Relaxed surfaces of MgZrO3 (R-3)

Miller indices refer to the conventional cell with roughly a = 5.3 Å, c = 14.2 Å. A slab's termination, or an adsorbate's site, needn't be the most stable one. Unless it was free, the lattice is the bulk crystal's, which may come from another functional.

A (21-34) slab (14 Mg, 42 O and 14 Zr atoms), relaxed in r2SCAN+rVV10:
70
Lattice="5.6066 0 0 -0.549 13.1497 0 0 0 26.8357" pbc="T T F"
O 3.819 11.205 7.533
O 4.166 1.295 7.754
Mg 4.162 2.986 8.641
O 0.031 4.167 8.605
Zr 3.961 12.859 8.654
O 3.002 4.541 8.813
Zr 3.679 9.696 8.818
Mg 4.458 5.871 9.008
O 0.696 6.723 9.073
O 3.558 7.706 9.286
O 1.828 9.864 9.459
Zr 1.383 4.793 9.83
O 4.684 10.709 10.111
O 2.505 12.854 10.06
O 0.319 0.176 10.204
Zr 1.608 7.885 10.306
Mg 0.977 11.483 10.329
Mg 1.923 1.427 10.629
O 3.883 2.272 10.632
O 4.903 5.41 11.008
O 1.126 3.172 11.159
O 2.176 6.229 11.408
Zr 4.458 0.458 11.72
O 0.126 8.408 11.663
Mg 4.132 7.072 11.82
Zr 4.78 3.665 11.901
O 2.938 8.807 11.958
Mg 4.487 10.134 12.042
O 0.859 11.036 12.261
O 2.463 0.87 12.518
O 3.691 11.895 12.771
O 5.307 1.689 13.022
Zr 1.405 9.145 13.21
O 3.246 3.958 13.261
Mg 1.653 2.65 13.423
Mg 1.974 5.659 13.412
O 0.381 4.351 13.574
Zr 1.672 12.314 13.626
O 3.926 6.62 13.814
O 4.993 9.564 14.064
O 1.164 7.439 14.318
O 2.219 10.423 14.575
Mg 4.198 11.325 14.794
Zr 4.454 4.644 14.935
O 0.14 12.651 14.877
Mg 5.101 1.237 15.016
Zr 4.775 7.851 15.116
O 2.952 13.05 15.173
O 1.451 2.08 15.428
O 2.501 5.137 15.677
O 4.33 2.899 15.828
O 5.35 6.037 16.204
Mg 1.704 6.882 16.207
Zr 2.019 0.423 16.529
Mg 2.101 9.976 16.507
O 3.308 8.133 16.632
O 4 10.75 16.725
O 0.572 8.604 16.776
Zr 2.244 3.516 17.006
O 1.25 11.594 17.377
O 0.069 0.602 17.55
O 2.931 1.586 17.763
Mg 4.776 2.438 17.828
O 0.625 3.768 18.022
Zr 5.006 11.762 18.018
O 3.596 4.142 18.23
Mg 5.071 5.323 18.195
Zr 4.723 8.599 18.182
O 5.068 7.013 19.082
O 4.865 10.253 19.303

A (01-12) slab (6 Mg, 18 O and 6 Zr atoms), relaxed in r2SCAN+rVV10:
30
Lattice="5.3251 0 0 0 5.6066 0 0 0 25.0464" pbc="T T F"
O 0.826 3.611 7.541
O 1.797 0.797 7.603
Zr 0.15 1.816 7.879
Mg 2.517 4.517 7.996
O 4.213 0.194 8.566
O 3.696 2.959 8.599
Mg 5.279 4.268 9.411
Zr 2.738 1.401 9.465
O 0.795 2.104 9.799
O 1.854 4.967 9.885
O 3.467 1.152 11.346
O 4.512 3.981 11.348
Mg 0.007 1.988 11.717
Zr 2.661 4.736 11.699
O 1.076 0.405 12.541
O 1.586 3.221 12.505
Mg 2.656 1.639 13.329
Zr 0.001 4.498 13.347
O 4.521 2.474 13.7
O 3.476 5.252 13.699
O 1.868 1.523 15.247
O 0.809 4.266 15.162
Zr 5.25 2.226 15.581
Mg 2.709 4.966 15.636
O 4.291 0.668 16.447
O 3.775 3.433 16.48
Mg 0.145 4.716 17.05
Zr 2.512 1.811 17.168
O 0.866 2.83 17.444
O 1.837 0.016 17.505

A (21-31) slab (12 Mg, 36 O and 12 Zr atoms), relaxed in r2SCAN+rVV10:
60
Lattice="5.6066 0 0 -1.9798 11.8718 0 0 0 25.524" pbc="T T F"
O 2.752 6.994 7.539
O 0.011 8.651 7.974
O 2.171 3.068 8.079
Mg 2.055 4.949 8.131
Zr -1.095 6.883 8.539
Zr 1.848 8.486 8.69
O 0.78 0.147 8.877
O 0.341 5.517 8.861
O 4.985 2.492 9.298
Mg -1.013 10.142 9.276
Zr 1.42 1.994 9.457
O 3.315 5.432 9.599
O 2.328 10.28 9.608
Mg 4.56 0.544 9.751
O 3.838 8.211 9.799
Zr 4.794 4.126 10.357
O 1.211 7.778 10.381
O 2.847 1.052 10.712
O 1.183 3.739 10.914
Mg 1.619 5.791 10.887
O -0.159 10.076 11.087
O 0.01 0.886 11.452
Mg -0.621 7.927 11.47
O -0.363 5.919 11.637
Zr 1.876 9.621 11.624
Zr 1.629 0.017 12.099
O 3.954 3.5 12.116
O 3.404 8.604 12.564
Mg 4.182 1.538 12.682
O 2.456 5.804 12.725
Mg 1.974 3.59 12.842
O 1.72 11.196 12.799
O 0.772 8.396 12.96
O 2.202 1.628 13.408
Zr 4.526 5.111 13.425
Zr 2.3 7.379 13.9
O -1.067 11.08 13.887
O 0.539 4.242 14.072
Mg -0.809 9.072 14.054
O 4.335 6.923 14.437
O 4.973 1.389 14.61
Mg 2.557 11.209 14.637
O 3.309 4.076 14.812
O 2.965 9.222 15.143
Zr 1.362 1.002 15.167
O 0.337 8.789 15.725
Mg 1.596 4.583 15.773
O 1.848 6.72 15.916
O 0.861 11.568 15.925
Zr 4.736 3.133 16.067
O 1.171 2.636 16.226
Mg -0.418 6.858 16.248
O -0.231 4.981 16.647
O -1.771 11.482 16.663
Zr 2.328 8.513 16.834
Zr -0.336 10.116 16.984
Mg 4.1 0.179 17.392
O 3.985 2.06 17.445
O 4.165 8.349 17.55
O 1.424 10.006 17.985

A (3-1-21) slab (12 Mg, 36 O and 12 Zr atoms), relaxed in r2SCAN+rVV10:
60
Lattice="5.6066 0 0 -1.9798 11.8718 0 0 0 26.5935" pbc="T T F"
O 0.005 8.099 8.058
O 2.588 6.498 8.328
Mg -1.088 9.702 8.743
O 2.538 10.153 8.793
Zr 1.817 8.218 8.914
O 4.115 4.477 9.13
Zr 4.497 6.47 9.123
O 0.174 1.696 9.31
Mg 2.193 4.882 9.752
O -0.131 10.966 9.903
O 3.894 8.281 9.952
Mg 4.363 2.79 10.107
Zr 1.525 1.09 10.446
O 0.526 6.026 10.365
O 1.228 8.708 10.749
Zr 1.885 10.776 10.7
O 2.199 3.123 10.811
O 3.687 0.9 11.02
O 3.249 6.048 11.025
Mg -0.663 9.14 11.501
O 5.025 3.419 11.941
Mg 1.672 7.037 11.874
O 3.35 10.31 12.046
Zr -0.794 5.45 12.092
O 0.868 1.162 12.333
O -0.326 7.514 12.629
O 0.645 10.49 12.601
Zr 1.468 3.238 12.76
Mg 4.503 1.619 12.932
O 1.211 5.231 12.971
O 2.419 7.83 13.57
Mg -0.873 11.443 13.61
Zr 2.163 9.824 13.781
O 2.985 2.572 13.94
O 3.956 5.548 13.912
O 4.742 0.028 14.208
Zr -1.183 7.612 14.449
O 0.28 2.751 14.495
O -1.395 9.642 14.6
Mg 1.958 6.025 14.668
Mg 4.293 3.921 15.04
O 1.923 0.289 15.521
O 0.381 7.013 15.517
O 1.431 9.938 15.73
Zr 1.745 2.286 15.841
O 2.402 4.353 15.792
Zr 4.085 0.1 16.095
O 3.104 7.036 16.176
Mg -0.733 10.272 16.434
O 3.761 2.096 16.638
O -0.264 4.781 16.589
Mg 1.437 8.18 16.789
O 3.456 11.365 17.232
Zr -0.867 6.591 17.419
O -0.485 8.584 17.412
Zr 1.813 4.844 17.628
O 1.093 2.909 17.748
Mg 4.718 3.359 17.798
O 1.042 6.563 18.213
O 3.625 4.962 18.483
